Monoclinic ZrScRu7 from first principles

This crystal was built from Zr2Fe7 (C2/m; itself a constructed crystal) by making a 1 + 1 superlattice of Zr and Hf (001) planes, then replacing Hf by Sc, then replacing Fe by Ru.

r2SCAN: meta-GGA DFT (VASP), gave the structure
PBEsol: plane-wave DFT (VASP), relaxed for itself
SevenNet-l3i5: machine-learned potential, relaxed for itself

Computing times, on virtual CPUs of a shared Intel Xeon server
Method | k-points | One run
r2SCAN (VASP) | 7×7×5 | not given
r2SCAN (GPAW) | 7×7×5 | 5.2 min on 8 CPUs
PBEsol (VASP) | 7×7×5 | not given
v2-sregTM (VASP) | 7×7×5 | not given
SevenNet-l3i5 | n/a | under 1 s on 1 CPU
One run is the wall time to compute the 9-atom cell from scratch, at fixed geometry with those k-points, plus any analysis of its bands, orbitals and charges, which differs between methods.

The density of states is a broadened average over interpolated bands, and can be 20% or more from the value at the Fermi level itself.

Method | Formation energy (eV/atom) | Volume per atom (Å³) | Bulk modulus (GPa) | Density of states at E_F (states/eV per atom)
r2SCAN | −0.117 | 15.84 | n/a | 0.98
PBEsol | −0.068 | 15.48 | n/a | 1.05
SevenNet-l3i5 | −0.166 | 15.99 | 191 | n/a

It has no band gap in r2SCAN, and the states at the Fermi level are mainly Ru d.

At 0 K, SevenNet-l3i5 finds no imaginary vibration in a supercell of 72 atoms.

{"space_group": "Cm (No. 8)", "abc_angstrom": [5.066, 8.785, 6.612], "angles": [90, 104.29, 90], "sites": [["Ru", "2a", 0.9771, 0, 0.9543], ["Ru", "4b", 0.2457, 0.251, 0.0194], ["Ru", "4b", 0.4048, 0.3012, 0.6475], ["Ru", "4b", 0.1076, 0.1373, 0.3434], ["Sc", "2a", 0.5843, 0, 0.2683], ["Zr", "2a", 0.4225, 0, 0.7566]]}